Relaxed structures from a DFT study of these cases:
- a single Ag adatom on bare TiN(100)
- a 2-atom Ag cluster on bare TiN(100)
- a 3-atom Ag cluster on bare TiN(100)
- a 4-atom Ag cluster on bare TiN(100)
- a 5-atom Ag cluster on bare TiN(100)
- a 6-atom Ag cluster on bare TiN(100)

They can include metastable forms and reference structures, such as a clean host or a free molecule. Learned potentials proposed many of the starting structures, and made any amorphous part.

A slab (Ag3N52Ti52), relaxed in r2SCAN+rVV10 with the first 52 atoms held:
107
Lattice="10.77 0 0 0 10.77 0 0 0 24.9" pbc="T T F"
N 0 0 2
Ti 2.071 0.414 2
N 4.142 0.828 2
Ti 6.214 1.243 2
N 8.285 1.657 2
Ti 10.356 2.071 2
N 1.657 2.485 2
Ti 3.728 2.9 2
N 5.799 3.314 2
Ti 7.87 3.728 2
N 9.942 4.142 2
Ti 1.243 4.556 2
N 3.314 4.971 2
Ti 5.385 5.385 2
N 7.456 5.799 2
Ti 9.527 6.214 2
N 0.828 6.628 2
Ti 2.9 7.042 2
N 4.971 7.456 2
Ti 7.042 7.87 2
N 9.113 8.285 2
Ti 0.414 8.699 2
N 2.485 9.113 2
Ti 4.556 9.527 2
N 6.628 9.942 2
Ti 8.699 10.356 2
Ti 0 0 4.112
N 2.071 0.414 4.112
Ti 4.142 0.828 4.112
N 6.214 1.243 4.112
Ti 8.285 1.657 4.112
N 10.356 2.071 4.112
Ti 1.657 2.485 4.112
N 3.728 2.9 4.112
Ti 5.799 3.314 4.112
N 7.87 3.728 4.112
Ti 9.942 4.142 4.112
N 1.243 4.556 4.112
Ti 3.314 4.971 4.112
N 5.385 5.385 4.112
Ti 7.456 5.799 4.112
N 9.527 6.214 4.112
Ti 0.828 6.628 4.112
N 2.9 7.042 4.112
Ti 4.971 7.456 4.112
N 7.042 7.87 4.112
Ti 9.113 8.285 4.112
N 0.414 8.699 4.112
Ti 2.485 9.113 4.112
N 4.556 9.527 4.112
Ti 6.628 9.942 4.112
N 8.699 10.356 4.112
N 0 0.001 6.243
Ti 2.072 0.416 6.228
Ti 6.209 1.241 6.226
N 8.284 1.657 6.239
Ti 10.356 2.073 6.227
N 1.657 2.486 6.24
Ti 3.727 2.899 6.226
N 5.799 3.314 6.244
Ti 7.871 3.729 6.226
N 9.942 4.142 6.24
Ti 1.243 4.555 6.227
N 3.314 4.971 6.239
Ti 5.389 5.387 6.226
Ti 9.527 6.211 6.228
N 0.828 6.627 6.243
Ti 2.898 7.045 6.228
N 4.971 7.457 6.241
Ti 7.049 7.867 6.225
Ti 0.414 8.699 6.225
Ti 4.549 9.53 6.225
N 6.627 9.941 6.241
Ti 8.701 10.353 6.228
N 4.141 0.829 6.257
N 7.458 5.798 6.257
N 9.115 8.283 6.257
N 2.484 9.114 6.257
Ti 10.764 0.006 8.244
Ti 8.286 1.665 8.237
Ti 1.652 2.484 8.24
Ti 5.799 3.314 8.244
Ti 9.946 4.144 8.24
Ti 3.312 4.962 8.237
Ti 0.835 6.621 8.244
Ti 4.945 7.422 8.24
Ti 6.652 9.974 8.24
Ti 4.133 0.854 8.27
Ti 7.465 5.773 8.27
Ti 9.145 8.282 8.269
Ti 2.453 9.116 8.271
N 4.561 9.527 8.349
N 2.062 0.421 8.378
N 6.216 1.245 8.388
N 10.357 2.072 8.391
N 3.725 2.9 8.395
N 7.873 3.727 8.395
N 1.242 4.556 8.391
N 5.382 5.382 8.387
N 9.536 6.206 8.378
N 2.9 7.037 8.387
N 7.04 7.872 8.351
N 0.414 8.699 8.4
N 8.699 10.361 8.387
Ag 6.977 7.898 10.593
Ag 4.587 9.477 10.592
Ag 5.767 8.664 12.778

A slab (Ag3N52Ti52), relaxed in RPBE with the first 52 atoms held:
107
Lattice="10.77 0 0 0 10.77 0 0 0 24.9" pbc="T T F"
N 0 0 2
Ti 2.071 0.414 2
N 4.142 0.828 2
Ti 6.214 1.243 2
N 8.285 1.657 2
Ti 10.356 2.071 2
N 1.657 2.485 2
Ti 3.728 2.9 2
N 5.799 3.314 2
Ti 7.87 3.728 2
N 9.942 4.142 2
Ti 1.243 4.556 2
N 3.314 4.971 2
Ti 5.385 5.385 2
N 7.456 5.799 2
Ti 9.527 6.214 2
N 0.828 6.628 2
Ti 2.9 7.042 2
N 4.971 7.456 2
Ti 7.042 7.87 2
N 9.113 8.285 2
Ti 0.414 8.699 2
N 2.485 9.113 2
Ti 4.556 9.527 2
N 6.628 9.942 2
Ti 8.699 10.356 2
Ti 0 0 4.112
N 2.071 0.414 4.112
Ti 4.142 0.828 4.112
N 6.214 1.243 4.112
Ti 8.285 1.657 4.112
N 10.356 2.071 4.112
Ti 1.657 2.485 4.112
N 3.728 2.9 4.112
Ti 5.799 3.314 4.112
N 7.87 3.728 4.112
Ti 9.942 4.142 4.112
N 1.243 4.556 4.112
Ti 3.314 4.971 4.112
N 5.385 5.385 4.112
Ti 7.456 5.799 4.112
N 9.527 6.214 4.112
Ti 0.828 6.628 4.112
N 2.9 7.042 4.112
Ti 4.971 7.456 4.112
N 7.042 7.87 4.112
Ti 9.113 8.285 4.112
N 0.414 8.699 4.112
Ti 2.485 9.113 4.112
N 4.556 9.527 4.112
Ti 6.628 9.942 4.112
N 8.699 10.356 4.112
N 0.002 0.002 6.288
Ti 2.071 0.414 6.289
N 4.14 0.827 6.288
Ti 6.207 1.241 6.273
N 8.288 1.657 6.277
Ti 10.375 2.074 6.282
N 1.658 2.483 6.301
Ti 3.712 2.892 6.279
N 5.797 3.313 6.277
Ti 7.875 3.729 6.272
N 9.944 4.142 6.284
Ti 1.246 4.545 6.281
N 3.312 4.971 6.282
Ti 5.381 5.384 6.275
N 7.456 5.799 6.278
Ti 9.531 6.215 6.275
N 0.83 6.628 6.282
Ti 2.896 7.054 6.281
N 4.968 7.456 6.284
Ti 7.037 7.87 6.272
N 9.116 8.286 6.277
Ti 0.431 8.706 6.279
N 2.484 9.115 6.3
Ti 4.538 9.525 6.282
N 6.625 9.941 6.277
Ti 8.705 10.358 6.273
Ti 10.76 0 8.325
Ti 4.152 0.829 8.325
Ti 8.281 1.657 8.3
Ti 5.801 3.314 8.3
Ti 9.941 4.142 8.315
Ti 3.315 4.969 8.312
Ti 7.456 5.799 8.304
Ti 0.827 6.63 8.311
Ti 4.971 7.456 8.315
Ti 9.111 8.284 8.3
Ti 6.631 9.941 8.3
N 2.071 0.414 8.427
Ti 1.657 2.496 8.424
N 3.746 2.903 8.445
N 0.397 8.695 8.446
Ti 2.486 9.101 8.424
N 6.216 1.243 8.477
N 10.34 2.071 8.451
N 7.871 3.729 8.477
N 1.238 4.573 8.46
N 5.389 5.382 8.478
N 9.523 6.217 8.478
N 2.904 7.025 8.459
N 7.042 7.87 8.477
N 4.573 9.528 8.45
N 8.696 10.355 8.478
Ag 2.088 0.395 11.028
Ag 1.631 3.024 11.338
Ag 2.544 8.535 11.329

A slab (Ag3N52Ti52), relaxed in PBEsol with the first 52 atoms held:
107
Lattice="10.77 0 0 0 10.77 0 0 0 24.9" pbc="T T F"
N 0 0 2
Ti 2.071 0.414 2
N 4.142 0.828 2
Ti 6.214 1.243 2
N 8.285 1.657 2
Ti 10.356 2.071 2
N 1.657 2.485 2
Ti 3.728 2.9 2
N 5.799 3.314 2
Ti 7.87 3.728 2
N 9.942 4.142 2
Ti 1.243 4.556 2
N 3.314 4.971 2
Ti 5.385 5.385 2
N 7.456 5.799 2
Ti 9.527 6.214 2
N 0.828 6.628 2
Ti 2.9 7.042 2
N 4.971 7.456 2
Ti 7.042 7.87 2
N 9.113 8.285 2
Ti 0.414 8.699 2
N 2.485 9.113 2
Ti 4.556 9.527 2
N 6.628 9.942 2
Ti 8.699 10.356 2
Ti 0 0 4.112
N 2.071 0.414 4.112
Ti 4.142 0.828 4.112
N 6.214 1.243 4.112
Ti 8.285 1.657 4.112
N 10.356 2.071 4.112
Ti 1.657 2.485 4.112
N 3.728 2.9 4.112
Ti 5.799 3.314 4.112
N 7.87 3.728 4.112
Ti 9.942 4.142 4.112
N 1.243 4.556 4.112
Ti 3.314 4.971 4.112
N 5.385 5.385 4.112
Ti 7.456 5.799 4.112
N 9.527 6.214 4.112
Ti 0.828 6.628 4.112
N 2.9 7.042 4.112
Ti 4.971 7.456 4.112
N 7.042 7.87 4.112
Ti 9.113 8.285 4.112
N 0.414 8.699 4.112
Ti 2.485 9.113 4.112
N 4.556 9.527 4.112
Ti 6.628 9.942 4.112
N 8.699 10.356 4.112
N 0.001 0.001 6.228
Ti 2.071 0.414 6.212
N 4.141 0.827 6.228
Ti 6.209 1.242 6.204
N 8.288 1.658 6.219
Ti 10.375 2.075 6.212
N 1.658 2.483 6.233
Ti 3.711 2.893 6.21
N 5.796 3.313 6.219
Ti 7.876 3.729 6.206
N 9.945 4.143 6.226
Ti 1.246 4.543 6.213
N 3.312 4.972 6.226
Ti 5.381 5.384 6.209
N 7.456 5.799 6.22
Ti 9.531 6.214 6.208
N 0.83 6.627 6.226
Ti 2.896 7.055 6.213
N 4.968 7.456 6.226
Ti 7.036 7.869 6.206
N 9.116 8.286 6.219
Ti 0.431 8.705 6.21
N 2.484 9.115 6.233
Ti 4.537 9.523 6.212
N 6.624 9.941 6.219
Ti 8.704 10.357 6.204
Ti 4.162 0.831 8.216
Ti 8.282 1.658 8.196
Ti 5.799 3.315 8.197
Ti 9.943 4.14 8.212
Ti 3.315 4.969 8.211
Ti 7.456 5.799 8.2
Ti 0.828 6.629 8.211
Ti 4.97 7.458 8.212
Ti 9.113 8.284 8.197
Ti 6.631 9.94 8.196
Ti 10.751 10.768 8.216
N 2.071 0.414 8.291
N 10.337 2.069 8.331
Ti 1.657 2.496 8.298
N 3.749 2.903 8.328
N 1.238 4.574 8.347
N 2.905 7.025 8.347
N 0.394 8.696 8.328
Ti 2.485 9.103 8.298
N 4.576 9.53 8.331
N 6.217 1.243 8.355
N 7.871 3.729 8.356
N 5.389 5.383 8.358
N 9.524 6.216 8.358
N 7.042 7.87 8.356
N 8.695 10.355 8.355
Ag 2.071 0.415 10.631
Ag 1.601 2.968 11.017
Ag 2.544 8.634 11.017

A slab (Ag3N52Ti52), relaxed in RPBE with the first 52 atoms held:
107
Lattice="10.77 0 0 0 10.77 0 0 0 24.9" pbc="T T F"
N 0 0 2
Ti 2.071 0.414 2
N 4.142 0.828 2
Ti 6.214 1.243 2
N 8.285 1.657 2
Ti 10.356 2.071 2
N 1.657 2.485 2
Ti 3.728 2.9 2
N 5.799 3.314 2
Ti 7.87 3.728 2
N 9.942 4.142 2
Ti 1.243 4.556 2
N 3.314 4.971 2
Ti 5.385 5.385 2
N 7.456 5.799 2
Ti 9.527 6.214 2
N 0.828 6.628 2
Ti 2.9 7.042 2
N 4.971 7.456 2
Ti 7.042 7.87 2
N 9.113 8.285 2
Ti 0.414 8.699 2
N 2.485 9.113 2
Ti 4.556 9.527 2
N 6.628 9.942 2
Ti 8.699 10.356 2
Ti 0 0 4.112
N 2.071 0.414 4.112
Ti 4.142 0.828 4.112
N 6.214 1.243 4.112
Ti 8.285 1.657 4.112
N 10.356 2.071 4.112
Ti 1.657 2.485 4.112
N 3.728 2.9 4.112
Ti 5.799 3.314 4.112
N 7.87 3.728 4.112
Ti 9.942 4.142 4.112
N 1.243 4.556 4.112
Ti 3.314 4.971 4.112
N 5.385 5.385 4.112
Ti 7.456 5.799 4.112
N 9.527 6.214 4.112
Ti 0.828 6.628 4.112
N 2.9 7.042 4.112
Ti 4.971 7.456 4.112
N 7.042 7.87 4.112
Ti 9.113 8.285 4.112
N 0.414 8.699 4.112
Ti 2.485 9.113 4.112
N 4.556 9.527 4.112
Ti 6.628 9.942 4.112
N 8.699 10.356 4.112
N 0 0.002 6.302
Ti 2.069 0.414 6.274
N 4.143 0.827 6.277
Ti 6.216 1.243 6.274
N 8.287 1.658 6.294
Ti 10.358 2.069 6.275
N 1.657 2.485 6.28
Ti 3.726 2.899 6.274
N 5.799 3.314 6.281
Ti 7.87 3.728 6.273
N 9.942 4.142 6.281
Ti 1.244 4.556 6.273
N 3.314 4.971 6.279
Ti 5.383 5.387 6.274
N 7.454 5.798 6.296
Ti 9.524 6.214 6.274
N 0.828 6.629 6.276
Ti 2.902 7.042 6.274
N 4.971 7.455 6.3
Ti 7.039 7.864 6.265
N 9.111 8.286 6.282
Ti 0.412 8.704 6.273
N 2.486 9.113 6.283
Ti 4.559 9.523 6.273
N 6.63 9.94 6.281
Ti 8.703 10.361 6.266
Ti 4.136 0.828 8.303
Ti 8.287 1.679 8.335
Ti 1.656 2.489 8.308
Ti 5.794 3.309 8.309
Ti 9.947 4.148 8.309
Ti 3.314 4.967 8.308
Ti 7.453 5.776 8.338
Ti 0.835 6.628 8.302
Ti 4.952 7.45 8.347
Ti 9.13 8.269 8.314
Ti 2.485 9.113 8.311
Ti 6.614 9.957 8.311
Ti 0.02 0.007 8.35
N 2.073 0.416 8.485
N 6.21 1.243 8.475
N 10.362 2.08 8.466
N 3.728 2.9 8.48
N 7.87 3.729 8.489
N 1.243 4.556 8.479
N 5.378 5.376 8.466
N 9.531 6.213 8.474
N 2.898 7.04 8.485
N 7.048 7.874 8.454
N 0.419 8.695 8.471
N 4.553 9.53 8.473
N 8.69 10.356 8.456
Ag 6.989 7.899 10.848
Ag 8.839 10.235 10.857
Ag 7.936 9.037 13.112

A slab (Ag3N52Ti52), relaxed in PBEsol with the first 52 atoms held:
107
Lattice="10.77 0 0 0 10.77 0 0 0 24.9" pbc="T T F"
N 0 0 2
Ti 2.071 0.414 2
N 4.142 0.828 2
Ti 6.214 1.243 2
N 8.285 1.657 2
Ti 10.356 2.071 2
N 1.657 2.485 2
Ti 3.728 2.9 2
N 5.799 3.314 2
Ti 7.87 3.728 2
N 9.942 4.142 2
Ti 1.243 4.556 2
N 3.314 4.971 2
Ti 5.385 5.385 2
N 7.456 5.799 2
Ti 9.527 6.214 2
N 0.828 6.628 2
Ti 2.9 7.042 2
N 4.971 7.456 2
Ti 7.042 7.87 2
N 9.113 8.285 2
Ti 0.414 8.699 2
N 2.485 9.113 2
Ti 4.556 9.527 2
N 6.628 9.942 2
Ti 8.699 10.356 2
Ti 0 0 4.112
N 2.071 0.414 4.112
Ti 4.142 0.828 4.112
N 6.214 1.243 4.112
Ti 8.285 1.657 4.112
N 10.356 2.071 4.112
Ti 1.657 2.485 4.112
N 3.728 2.9 4.112
Ti 5.799 3.314 4.112
N 7.87 3.728 4.112
Ti 9.942 4.142 4.112
N 1.243 4.556 4.112
Ti 3.314 4.971 4.112
N 5.385 5.385 4.112
Ti 7.456 5.799 4.112
N 9.527 6.214 4.112
Ti 0.828 6.628 4.112
N 2.9 7.042 4.112
Ti 4.971 7.456 4.112
N 7.042 7.87 4.112
Ti 9.113 8.285 4.112
N 0.414 8.699 4.112
Ti 2.485 9.113 4.112
N 4.556 9.527 4.112
Ti 6.628 9.942 4.112
N 8.699 10.356 4.112
N 0.001 0.002 6.238
Ti 2.07 0.415 6.204
N 4.142 0.828 6.217
Ti 6.216 1.244 6.206
N 8.286 1.659 6.234
Ti 10.359 2.07 6.206
N 1.657 2.486 6.22
Ti 3.726 2.9 6.205
N 5.798 3.314 6.221
Ti 7.87 3.728 6.202
N 9.943 4.142 6.221
Ti 1.245 4.556 6.205
N 3.314 4.97 6.22
Ti 5.382 5.386 6.206
N 7.454 5.798 6.235
Ti 9.525 6.212 6.206
N 0.829 6.628 6.217
Ti 2.901 7.041 6.204
N 4.97 7.455 6.237
Ti 7.039 7.865 6.205
N 9.112 8.285 6.224
Ti 0.412 8.703 6.205
N 2.485 9.113 6.222
Ti 4.559 9.523 6.204
N 6.629 9.941 6.223
Ti 8.702 10.361 6.205
Ti 0.031 0.01 8.233
Ti 4.134 0.83 8.198
Ti 8.285 1.692 8.225
Ti 1.656 2.49 8.202
Ti 5.792 3.308 8.204
Ti 9.949 4.148 8.204
Ti 3.315 4.966 8.202
Ti 7.454 5.764 8.227
Ti 0.838 6.626 8.198
Ti 4.94 7.448 8.231
Ti 9.151 8.255 8.207
Ti 2.485 9.113 8.205
Ti 6.593 9.97 8.205
N 10.363 2.081 8.348
N 5.377 5.375 8.348
N 7.042 7.869 8.325
N 8.695 10.36 8.326
N 2.073 0.417 8.362
N 6.207 1.246 8.355
N 3.727 2.901 8.357
N 7.87 3.728 8.367
N 1.244 4.555 8.357
N 9.534 6.211 8.354
N 2.898 7.039 8.362
N 0.42 8.695 8.354
N 4.551 9.531 8.355
Ag 7.083 7.949 10.509
Ag 8.708 10.239 10.51
Ag 7.925 9.072 12.707

A slab (Ag4N52Ti52), relaxed in r2SCAN+rVV10 with the first 52 atoms held:
108
Lattice="10.77 0 0 0 10.77 0 0 0 24.9" pbc="T T F"
N 0 0 2
Ti 2.071 0.414 2
N 4.142 0.828 2
Ti 6.214 1.243 2
N 8.285 1.657 2
Ti 10.356 2.071 2
N 1.657 2.485 2
Ti 3.728 2.9 2
N 5.799 3.314 2
Ti 7.87 3.728 2
N 9.942 4.142 2
Ti 1.243 4.556 2
N 3.314 4.971 2
Ti 5.385 5.385 2
N 7.456 5.799 2
Ti 9.527 6.214 2
N 0.828 6.628 2
Ti 2.9 7.042 2
N 4.971 7.456 2
Ti 7.042 7.87 2
N 9.113 8.285 2
Ti 0.414 8.699 2
N 2.485 9.113 2
Ti 4.556 9.527 2
N 6.628 9.942 2
Ti 8.699 10.356 2
Ti 0 0 4.112
N 2.071 0.414 4.112
Ti 4.142 0.828 4.112
N 6.214 1.243 4.112
Ti 8.285 1.657 4.112
N 10.356 2.071 4.112
Ti 1.657 2.485 4.112
N 3.728 2.9 4.112
Ti 5.799 3.314 4.112
N 7.87 3.728 4.112
Ti 9.942 4.142 4.112
N 1.243 4.556 4.112
Ti 3.314 4.971 4.112
N 5.385 5.385 4.112
Ti 7.456 5.799 4.112
N 9.527 6.214 4.112
Ti 0.828 6.628 4.112
N 2.9 7.042 4.112
Ti 4.971 7.456 4.112
N 7.042 7.87 4.112
Ti 9.113 8.285 4.112
N 0.414 8.699 4.112
Ti 2.485 9.113 4.112
N 4.556 9.527 4.112
Ti 6.628 9.942 4.112
N 8.699 10.356 4.112
N 0.001 0.001 6.245
Ti 2.069 0.424 6.226
N 4.14 0.83 6.242
Ti 6.21 1.245 6.227
N 8.286 1.66 6.247
Ti 10.365 2.087 6.232
Ti 3.712 2.909 6.232
N 5.798 3.314 6.241
Ti 7.88 3.731 6.225
Ti 1.243 4.556 6.235
Ti 5.375 5.382 6.225
N 7.457 5.799 6.24
Ti 9.543 6.204 6.232
Ti 2.891 7.025 6.232
N 4.97 7.453 6.246
Ti 7.046 7.868 6.227
N 9.115 8.284 6.242
Ti 0.417 8.689 6.226
N 2.485 9.112 6.245
Ti 4.555 9.523 6.228
N 6.628 9.942 6.241
Ti 8.7 10.361 6.228
N 1.657 2.488 6.264
N 9.944 4.144 6.264
N 3.312 4.969 6.264
N 0.829 6.625 6.264
Ti 4.143 0.83 8.243
Ti 8.277 1.661 8.247
Ti 5.799 3.315 8.241
Ti 7.456 5.798 8.241
Ti 4.979 7.452 8.247
Ti 9.113 8.283 8.243
Ti 2.483 9.121 8.244
Ti 6.628 9.941 8.239
Ti 0.003 10.761 8.245
N 10.339 2.046 8.348
Ti 1.671 2.475 8.328
Ti 9.927 4.158 8.329
N 1.243 4.557 8.284
Ti 3.328 4.956 8.328
Ti 0.814 6.638 8.328
N 2.917 7.067 8.348
N 2.075 0.407 8.38
N 6.214 1.24 8.389
N 3.75 2.885 8.355
N 7.863 3.728 8.377
N 5.392 5.385 8.378
N 9.505 6.228 8.355
N 7.041 7.873 8.389
N 0.411 8.706 8.379
N 4.56 9.527 8.388
N 8.696 10.356 8.388
Ag 10.732 2.655 10.757
Ag 2.515 6.46 10.759
Ag 2.427 3.76 10.92
Ag 0.052 5.353 10.924

A slab (Ag4N52Ti52), relaxed in r2SCAN+rVV10 with the first 52 atoms held:
108
Lattice="10.77 0 0 0 10.77 0 0 0 24.9" pbc="T T F"
N 0 0 2
Ti 2.071 0.414 2
N 4.142 0.828 2
Ti 6.214 1.243 2
N 8.285 1.657 2
Ti 10.356 2.071 2
N 1.657 2.485 2
Ti 3.728 2.9 2
N 5.799 3.314 2
Ti 7.87 3.728 2
N 9.942 4.142 2
Ti 1.243 4.556 2
N 3.314 4.971 2
Ti 5.385 5.385 2
N 7.456 5.799 2
Ti 9.527 6.214 2
N 0.828 6.628 2
Ti 2.9 7.042 2
N 4.971 7.456 2
Ti 7.042 7.87 2
N 9.113 8.285 2
Ti 0.414 8.699 2
N 2.485 9.113 2
Ti 4.556 9.527 2
N 6.628 9.942 2
Ti 8.699 10.356 2
Ti 0 0 4.112
N 2.071 0.414 4.112
Ti 4.142 0.828 4.112
N 6.214 1.243 4.112
Ti 8.285 1.657 4.112
N 10.356 2.071 4.112
Ti 1.657 2.485 4.112
N 3.728 2.9 4.112
Ti 5.799 3.314 4.112
N 7.87 3.728 4.112
Ti 9.942 4.142 4.112
N 1.243 4.556 4.112
Ti 3.314 4.971 4.112
N 5.385 5.385 4.112
Ti 7.456 5.799 4.112
N 9.527 6.214 4.112
Ti 0.828 6.628 4.112
N 2.9 7.042 4.112
Ti 4.971 7.456 4.112
N 7.042 7.87 4.112
Ti 9.113 8.285 4.112
N 0.414 8.699 4.112
Ti 2.485 9.113 4.112
N 4.556 9.527 4.112
Ti 6.628 9.942 4.112
N 8.699 10.356 4.112
N 0 -0.001 6.238
Ti 2.071 0.409 6.222
N 4.144 0.829 6.249
Ti 6.218 1.243 6.225
N 8.286 1.659 6.24
Ti 10.352 2.079 6.224
N 1.655 2.487 6.239
Ti 3.727 2.9 6.224
N 5.8 3.316 6.239
Ti 7.874 3.732 6.226
N 9.941 4.144 6.248
Ti 1.237 4.57 6.226
N 3.311 4.971 6.244
Ti 5.381 5.389 6.226
N 7.46 5.801 6.238
Ti 9.544 6.213 6.23
Ti 2.884 7.041 6.24
N 4.968 7.456 6.248
Ti 7.043 7.871 6.224
N 9.116 8.284 6.241
Ti 0.42 8.683 6.23
N 2.486 9.113 6.249
Ti 4.557 9.525 6.232
Ti 8.701 10.357 6.225
N 0.829 6.627 6.252
N 6.629 9.941 6.252
Ti 10.759 0.006 8.234
Ti 4.145 0.865 8.248
Ti 8.285 1.665 8.239
Ti 1.652 2.477 8.235
Ti 5.806 3.324 8.237
Ti 3.309 4.943 8.245
Ti 7.466 5.802 8.235
Ti 9.12 8.284 8.243
Ti 9.944 4.14 8.256
N 1.249 4.534 8.341
Ti 0.807 6.614 8.336
Ti 4.994 7.414 8.252
Ti 2.445 9.144 8.252
Ti 6.659 9.946 8.252
N 2.067 0.417 8.385
N 6.219 1.25 8.384
N 10.356 2.072 8.39
N 3.728 2.899 8.397
N 7.87 3.728 8.391
N 5.388 5.383 8.391
N 9.507 6.214 8.37
N 2.915 7.03 8.37
N 7.048 7.869 8.383
N 0.409 8.714 8.369
N 4.566 9.547 8.381
N 8.699 10.362 8.394
Ag 4.47 9.251 10.568
Ag 2.564 7.235 10.681
Ag 0.232 6.049 11.015
Ag 3.787 8.179 12.833

A slab (Ag4N52Ti52), relaxed in r2SCAN+rVV10 with the first 52 atoms held:
108
Lattice="10.77 0 0 0 10.77 0 0 0 24.9" pbc="T T F"
N 0 0 2
Ti 2.071 0.414 2
N 4.142 0.828 2
Ti 6.214 1.243 2
N 8.285 1.657 2
Ti 10.356 2.071 2
N 1.657 2.485 2
Ti 3.728 2.9 2
N 5.799 3.314 2
Ti 7.87 3.728 2
N 9.942 4.142 2
Ti 1.243 4.556 2
N 3.314 4.971 2
Ti 5.385 5.385 2
N 7.456 5.799 2
Ti 9.527 6.214 2
N 0.828 6.628 2
Ti 2.9 7.042 2
N 4.971 7.456 2
Ti 7.042 7.87 2
N 9.113 8.285 2
Ti 0.414 8.699 2
N 2.485 9.113 2
Ti 4.556 9.527 2
N 6.628 9.942 2
Ti 8.699 10.356 2
Ti 0 0 4.112
N 2.071 0.414 4.112
Ti 4.142 0.828 4.112
N 6.214 1.243 4.112
Ti 8.285 1.657 4.112
N 10.356 2.071 4.112
Ti 1.657 2.485 4.112
N 3.728 2.9 4.112
Ti 5.799 3.314 4.112
N 7.87 3.728 4.112
Ti 9.942 4.142 4.112
N 1.243 4.556 4.112
Ti 3.314 4.971 4.112
N 5.385 5.385 4.112
Ti 7.456 5.799 4.112
N 9.527 6.214 4.112
Ti 0.828 6.628 4.112
N 2.9 7.042 4.112
Ti 4.971 7.456 4.112
N 7.042 7.87 4.112
Ti 9.113 8.285 4.112
N 0.414 8.699 4.112
Ti 2.485 9.113 4.112
N 4.556 9.527 4.112
Ti 6.628 9.942 4.112
N 8.699 10.356 4.112
N 0.001 0.001 6.239
Ti 2.086 0.417 6.233
Ti 6.201 1.242 6.228
N 8.284 1.656 6.239
Ti 10.36 2.071 6.224
N 1.659 2.485 6.243
Ti 3.732 2.886 6.23
Ti 7.87 3.724 6.228
N 9.942 4.141 6.239
Ti 1.244 4.556 6.226
Ti 5.385 5.381 6.228
N 7.456 5.798 6.24
Ti 9.525 6.212 6.227
N 0.829 6.628 6.248
Ti 2.902 7.046 6.231
N 4.969 7.459 6.248
Ti 7.036 7.871 6.227
N 9.111 8.285 6.24
Ti 0.416 8.7 6.225
Ti 4.551 9.542 6.241
N 6.627 9.943 6.243
Ti 8.695 10.358 6.222
N 4.143 0.829 6.252
N 5.8 3.314 6.25
N 3.315 4.969 6.254
N 2.485 9.114 6.252
Ti 10.76 0.004 8.235
Ti 8.287 1.659 8.236
Ti 1.652 2.476 8.248
Ti 9.941 4.136 8.238
Ti 7.464 5.792 8.24
Ti 0.797 6.62 8.247
Ti 9.11 8.287 8.238
Ti 6.641 9.951 8.245
Ti 4.149 0.85 8.336
N 6.238 1.244 8.348
Ti 5.808 3.315 8.26
Ti 3.315 4.942 8.254
Ti 5.017 7.451 8.252
Ti 2.449 9.143 8.257
N 2.052 0.413 8.37
N 10.354 2.072 8.39
N 3.719 2.92 8.375
N 7.874 3.726 8.394
N 1.236 4.554 8.386
N 5.392 5.382 8.386
N 9.527 6.211 8.396
N 2.883 7.03 8.387
N 7.046 7.868 8.393
N 0.406 8.701 8.387
N 4.577 9.518 8.375
N 8.7 10.358 8.39
Ag 3.136 7.256 10.568
Ag 4.147 9.856 10.736
Ag 4.313 1.717 10.976
Ag 3.834 8.268 12.85
